Relaxed structures from a DFT study of Mo((CH3)3CN) adsorbed on Mo(321)

They can include metastable forms and reference structures, such as a clean host or a free molecule. Learned potentials proposed many of the starting structures, and made any amorphous part.

A slab (C4H9Mo67N), relaxed in rev-vdW-DF2 with the first 30 atoms held:
81
Lattice="9.9571 0 0 -1.9914 11.1768 0 0 0 27.5" pbc="T T F"
Mo 0 0 6
Mo 7.966 1.863 6
Mo 5.974 3.726 6
Mo 3.983 5.588 6
Mo 1.991 7.451 6
Mo 0 9.314 6
Mo 2.987 0.532 6.841
Mo 0.996 2.395 6.841
Mo 8.961 4.258 6.841
Mo 6.97 6.121 6.841
Mo 4.978 7.983 6.841
Mo 2.987 9.846 6.841
Mo 5.974 1.065 7.683
Mo 3.983 2.927 7.683
Mo 1.991 4.79 7.683
Mo 0 6.653 7.683
Mo 7.966 8.516 7.683
Mo 5.974 10.379 7.683
Mo 8.961 1.597 8.525
Mo 6.97 3.46 8.525
Mo 4.978 5.322 8.525
Mo 2.987 7.185 8.525
Mo 0.996 9.048 8.525
Mo -0.996 10.911 8.525
Mo 3.983 0.266 9.366
Mo 1.991 2.129 9.366
Mo 0 3.992 9.366
Mo 7.966 5.854 9.366
Mo 5.974 7.717 9.366
Mo 3.983 9.58 9.366
Mo 6.992 0.788 10.217
Mo 4.993 2.65 10.216
Mo 2.988 4.517 10.175
Mo 1.006 6.388 10.223
Mo -0.976 8.244 10.217
Mo 6.987 10.109 10.218
Mo 6.013 5.037 11.046
Mo 0.039 1.308 11.075
Mo 8.001 3.164 11.064
Mo 4.009 6.895 11.061
Mo 2.031 8.762 11.063
Mo 0.038 10.62 11.071
Mo 3.01 1.85 11.919
Mo 1.014 3.729 11.867
Mo -0.961 5.567 11.905
Mo 7.009 7.433 11.909
Mo 5.012 9.287 11.916
Mo 3.026 11.156 11.913
Mo 3.981 4.259 12.712
Mo 7.986 0.517 12.775
Mo 6.03 2.377 12.823
Mo 1.99 6.112 12.765
Mo 0.004 7.991 12.784
Mo 7.983 9.831 12.764
Mo 0.988 1.096 13.49
Mo 8.994 2.924 13.493
Mo 6.977 4.807 13.518
Mo 4.935 6.667 13.55
Mo 2.952 8.543 13.494
Mo 0.959 10.385 13.492
Mo -0.005 5.276 14.227
Mo 7.928 7.17 14.237
Mo 5.948 9.002 14.228
Mo 3.941 10.898 14.247
Mo 4.008 1.568 14.301
Mo 1.941 3.468 14.345
Mo 4.91 4.116 14.908
N 3.384 2.933 15.761
H 1.213 1.895 17.065
H 1.129 3.68 17.088
C 3.156 2.873 17.231
H 3.452 0.718 17.327
H 3.265 5.046 17.436
C 1.649 2.801 17.512
H 4.935 1.67 17.605
H 4.836 4.207 17.664
C 3.852 1.63 17.797
C 3.746 4.147 17.853
H 1.452 2.787 18.595
H 3.692 1.56 18.885
H 3.611 4.158 18.946

A slab (C4H9Mo67N), relaxed in rev-vdW-DF2 with the first 30 atoms held:
81
Lattice="9.9571 0 0 -1.9914 11.1768 0 0 0 27.5" pbc="T T F"
Mo 0 0 6
Mo 7.966 1.863 6
Mo 5.974 3.726 6
Mo 3.983 5.588 6
Mo 1.991 7.451 6
Mo 0 9.314 6
Mo 2.987 0.532 6.841
Mo 0.996 2.395 6.841
Mo 8.961 4.258 6.841
Mo 6.97 6.121 6.841
Mo 4.978 7.983 6.841
Mo 2.987 9.846 6.841
Mo 5.974 1.065 7.683
Mo 3.983 2.927 7.683
Mo 1.991 4.79 7.683
Mo 0 6.653 7.683
Mo 7.966 8.516 7.683
Mo 5.974 10.379 7.683
Mo 8.961 1.597 8.525
Mo 6.97 3.46 8.525
Mo 4.978 5.322 8.525
Mo 2.987 7.185 8.525
Mo 0.996 9.048 8.525
Mo -0.996 10.911 8.525
Mo 3.983 0.266 9.366
Mo 1.991 2.129 9.366
Mo 0 3.992 9.366
Mo 7.966 5.854 9.366
Mo 5.974 7.717 9.366
Mo 3.983 9.58 9.366
Mo 6.971 0.792 10.174
Mo 4.989 2.662 10.223
Mo 3.007 4.519 10.218
Mo 1.013 6.383 10.218
Mo -0.974 8.239 10.217
Mo 6.984 10.101 10.216
Mo 0.039 1.311 11.047
Mo 7.992 3.17 11.06
Mo 6.014 5.037 11.063
Mo 4.021 6.894 11.071
Mo 2.03 8.759 11.075
Mo 0.035 10.615 11.064
Mo 4.996 0.004 11.866
Mo 3.022 1.842 11.905
Mo 1.035 3.707 11.909
Mo -0.962 5.562 11.916
Mo 7.008 7.431 11.913
Mo 5 9.3 11.917
Mo 7.964 0.533 12.709
Mo 5.971 2.386 12.766
Mo 3.987 4.265 12.784
Mo 2.008 6.106 12.764
Mo 0.02 7.969 12.774
Mo 8.021 9.829 12.823
Mo 1.002 1.081 13.52
Mo 8.919 2.943 13.549
Mo 6.935 4.818 13.494
Mo 4.941 6.66 13.493
Mo 2.978 8.547 13.489
Mo 1.028 10.376 13.493
Mo 3.981 1.546 14.232
Mo 1.955 3.442 14.236
Mo -0.026 5.277 14.228
Mo 7.922 7.173 14.247
Mo 5.998 9.021 14.3
Mo 3.93 10.921 14.342
Mo 8.878 0.395 14.905
N 5.369 10.379 15.764
H 2.966 10.539 17.038
H 3.517 8.842 17.064
C 5.131 10.298 17.231
H 6.653 1.249 17.389
H 5.981 8.299 17.388
C 3.691 9.84 17.494
H 8.382 0.867 17.629
H 7.158 9.611 17.662
C 7.35 0.519 17.827
C 6.118 9.294 17.84
H 3.486 9.799 18.575
H 7.215 0.511 18.919
H 5.959 9.207 18.926

A slab (C4H9Mo67N), relaxed in rev-vdW-DF2 with the first 30 atoms held:
81
Lattice="9.9571 0 0 -1.9914 11.1768 0 0 0 27.5" pbc="T T F"
Mo 0 0 6
Mo 7.966 1.863 6
Mo 5.974 3.726 6
Mo 3.983 5.588 6
Mo 1.991 7.451 6
Mo 0 9.314 6
Mo 2.987 0.532 6.841
Mo 0.996 2.395 6.841
Mo 8.961 4.258 6.841
Mo 6.97 6.121 6.841
Mo 4.978 7.983 6.841
Mo 2.987 9.846 6.841
Mo 5.974 1.065 7.683
Mo 3.983 2.927 7.683
Mo 1.991 4.79 7.683
Mo 0 6.653 7.683
Mo 7.966 8.516 7.683
Mo 5.974 10.379 7.683
Mo 8.961 1.597 8.525
Mo 6.97 3.46 8.525
Mo 4.978 5.322 8.525
Mo 2.987 7.185 8.525
Mo 0.996 9.048 8.525
Mo -0.996 10.911 8.525
Mo 3.983 0.266 9.366
Mo 1.991 2.129 9.366
Mo 0 3.992 9.366
Mo 7.966 5.854 9.366
Mo 5.974 7.717 9.366
Mo 3.983 9.58 9.366
Mo 6.971 0.792 10.174
Mo 4.989 2.662 10.223
Mo 3.007 4.519 10.218
Mo 1.013 6.383 10.218
Mo -0.974 8.239 10.217
Mo 6.984 10.101 10.216
Mo 0.039 1.312 11.047
Mo 7.992 3.17 11.06
Mo 6.014 5.037 11.063
Mo 4.021 6.894 11.071
Mo 2.03 8.759 11.075
Mo 0.035 10.615 11.064
Mo 4.996 0.004 11.866
Mo 3.022 1.842 11.905
Mo 1.035 3.707 11.909
Mo -0.962 5.562 11.916
Mo 7.008 7.431 11.913
Mo 5 9.3 11.917
Mo 7.964 0.534 12.708
Mo 5.971 2.386 12.766
Mo 3.987 4.265 12.784
Mo 2.008 6.106 12.764
Mo 0.02 7.969 12.774
Mo 8.021 9.829 12.823
Mo 1.002 1.082 13.519
Mo 8.919 2.943 13.548
Mo 6.935 4.818 13.494
Mo 4.942 6.66 13.493
Mo 2.979 8.547 13.49
Mo 1.028 10.377 13.493
Mo 3.982 1.546 14.232
Mo 1.955 3.442 14.236
Mo -0.025 5.277 14.228
Mo 7.922 7.173 14.247
Mo 5.998 9.022 14.301
Mo 3.931 10.921 14.341
Mo 8.876 0.397 14.905
N 5.369 10.38 15.764
H 2.961 10.456 17.039
H 3.577 8.781 17.072
C 5.133 10.3 17.231
H 6.572 1.232 17.375
H 6.061 8.337 17.403
C 3.712 9.787 17.498
H 8.314 0.921 17.617
H 7.185 9.695 17.668
C 7.297 0.532 17.818
C 6.158 9.34 17.848
H 3.51 9.743 18.579
H 7.162 0.527 18.911
H 6.004 9.254 18.935

A slab (C4H9Mo67N), relaxed in rev-vdW-DF2 with the first 30 atoms held:
81
Lattice="9.9571 0 0 -1.9914 11.1768 0 0 0 27.5" pbc="T T F"
Mo 0 0 6
Mo 7.966 1.863 6
Mo 5.974 3.726 6
Mo 3.983 5.588 6
Mo 1.991 7.451 6
Mo 0 9.314 6
Mo 2.987 0.532 6.841
Mo 0.996 2.395 6.841
Mo 8.961 4.258 6.841
Mo 6.97 6.121 6.841
Mo 4.978 7.983 6.841
Mo 2.987 9.846 6.841
Mo 5.974 1.065 7.683
Mo 3.983 2.927 7.683
Mo 1.991 4.79 7.683
Mo 0 6.653 7.683
Mo 7.966 8.516 7.683
Mo 5.974 10.379 7.683
Mo 8.961 1.597 8.525
Mo 6.97 3.46 8.525
Mo 4.978 5.322 8.525
Mo 2.987 7.185 8.525
Mo 0.996 9.048 8.525
Mo -0.996 10.911 8.525
Mo 3.983 0.266 9.366
Mo 1.991 2.129 9.366
Mo 0 3.992 9.366
Mo 7.966 5.854 9.366
Mo 5.974 7.717 9.366
Mo 3.983 9.58 9.366
Mo 6.98 0.799 10.223
Mo 4.999 2.656 10.217
Mo 3.004 4.521 10.218
Mo 1.018 6.376 10.217
Mo -0.981 8.239 10.216
Mo 6.971 10.106 10.175
Mo 0.039 10.626 11.047
Mo 0.026 1.307 11.061
Mo 8.006 3.174 11.063
Mo 6.012 5.031 11.071
Mo 4.021 6.897 11.075
Mo 2.027 8.752 11.064
Mo 3.026 1.844 11.909
Mo 1.029 3.699 11.916
Mo -0.957 5.568 11.913
Mo 6.992 7.438 11.918
Mo 4.997 9.318 11.867
Mo 3.022 11.156 11.905
Mo 7.964 9.848 12.71
Mo 7.964 0.524 12.766
Mo 5.979 2.402 12.784
Mo 4 4.243 12.764
Mo 2.012 6.106 12.774
Mo 0.056 7.966 12.823
Mo 0.953 1.08 13.549
Mo 8.926 2.955 13.494
Mo 6.933 4.797 13.493
Mo 4.971 6.685 13.49
Mo 3.02 8.513 13.494
Mo 1.003 10.396 13.518
Mo 3.946 1.58 14.236
Mo 1.966 3.414 14.228
Mo -0.043 5.31 14.247
Mo 3.981 10.862 14.23
Mo 7.99 7.157 14.301
Mo 5.923 9.057 14.344
Mo -1.07 9.708 14.906
N 7.366 8.521 15.762
H 5.376 7.183 17.079
H 5.012 8.931 17.07
C 7.14 8.456 17.232
H 7.773 6.377 17.372
H 6.902 10.622 17.4
C 5.662 8.154 17.512
H -0.871 7.556 17.635
H -1.372 10.053 17.627
C 8.021 7.35 17.826
C 7.521 9.819 17.829
H 5.467 8.128 18.595
H 7.868 7.275 18.913
H 7.395 9.825 18.923

A slab (C4H9Mo67N), relaxed in rev-vdW-DF2 with the first 30 atoms held:
81
Lattice="9.9571 0 0 -1.9914 11.1768 0 0 0 27.5" pbc="T T F"
Mo 0 0 6
Mo 7.966 1.863 6
Mo 5.974 3.726 6
Mo 3.983 5.588 6
Mo 1.991 7.451 6
Mo 0 9.314 6
Mo 2.987 0.532 6.841
Mo 0.996 2.395 6.841
Mo 8.961 4.258 6.841
Mo 6.97 6.121 6.841
Mo 4.978 7.983 6.841
Mo 2.987 9.846 6.841
Mo 5.974 1.065 7.683
Mo 3.983 2.927 7.683
Mo 1.991 4.79 7.683
Mo 0 6.653 7.683
Mo 7.966 8.516 7.683
Mo 5.974 10.379 7.683
Mo 8.961 1.597 8.525
Mo 6.97 3.46 8.525
Mo 4.978 5.322 8.525
Mo 2.987 7.185 8.525
Mo 0.996 9.048 8.525
Mo -0.996 10.911 8.525
Mo 3.983 0.266 9.366
Mo 1.991 2.129 9.366
Mo 0 3.992 9.366
Mo 7.966 5.854 9.366
Mo 5.974 7.717 9.366
Mo 3.983 9.58 9.366
Mo 6.991 0.794 10.227
Mo 4.999 2.65 10.221
Mo 3.009 4.512 10.212
Mo 1.017 6.376 10.207
Mo -0.991 8.246 10.177
Mo 6.976 10.101 10.223
Mo 0.022 10.628 11.041
Mo 0.043 1.304 11.072
Mo 8.001 3.172 11.069
Mo 6.014 5.031 11.071
Mo 4.017 6.906 11.07
Mo 2.035 8.766 11.073
Mo 3.022 1.839 11.917
Mo 1.035 3.694 11.905
Mo -0.956 5.566 11.899
Mo 6.997 7.431 11.886
Mo 5.033 9.309 11.908
Mo 3.023 11.137 11.926
Mo 0.004 7.996 12.68
Mo 8.006 0.57 12.793
Mo 6.006 2.375 12.779
Mo 4.019 4.257 12.767
Mo 2.031 6.091 12.813
Mo 7.977 9.855 12.763
Mo 0.991 1.057 13.507
Mo 8.932 2.972 13.494
Mo 6.955 4.797 13.512
Mo 5.001 6.659 13.493
Mo 3.024 8.451 13.579
Mo 0.962 10.448 13.607
Mo 3.928 1.697 14.24
Mo 1.952 3.448 14.241
Mo 7.982 7.165 14.244
Mo 5.981 9.035 14.216
Mo 3.899 10.828 14.225
Mo 0.009 5.336 14.286
Mo 0.856 7.819 14.894
N 2.129 9.56 15.222
H 5.635 0.187 16.702
H 3.911 0.732 16.68
C 2.164 9.738 16.714
H 0.032 10.233 16.797
H 4.141 8.85 16.936
H 2.813 7.681 17.075
H 0.359 8.49 17.076
C 2.622 11.153 17.083
C 3.122 8.709 17.329
C 0.739 9.526 17.256
H 4.652 0.111 18.176
H 3.146 8.807 18.426
H 0.712 9.642 18.351
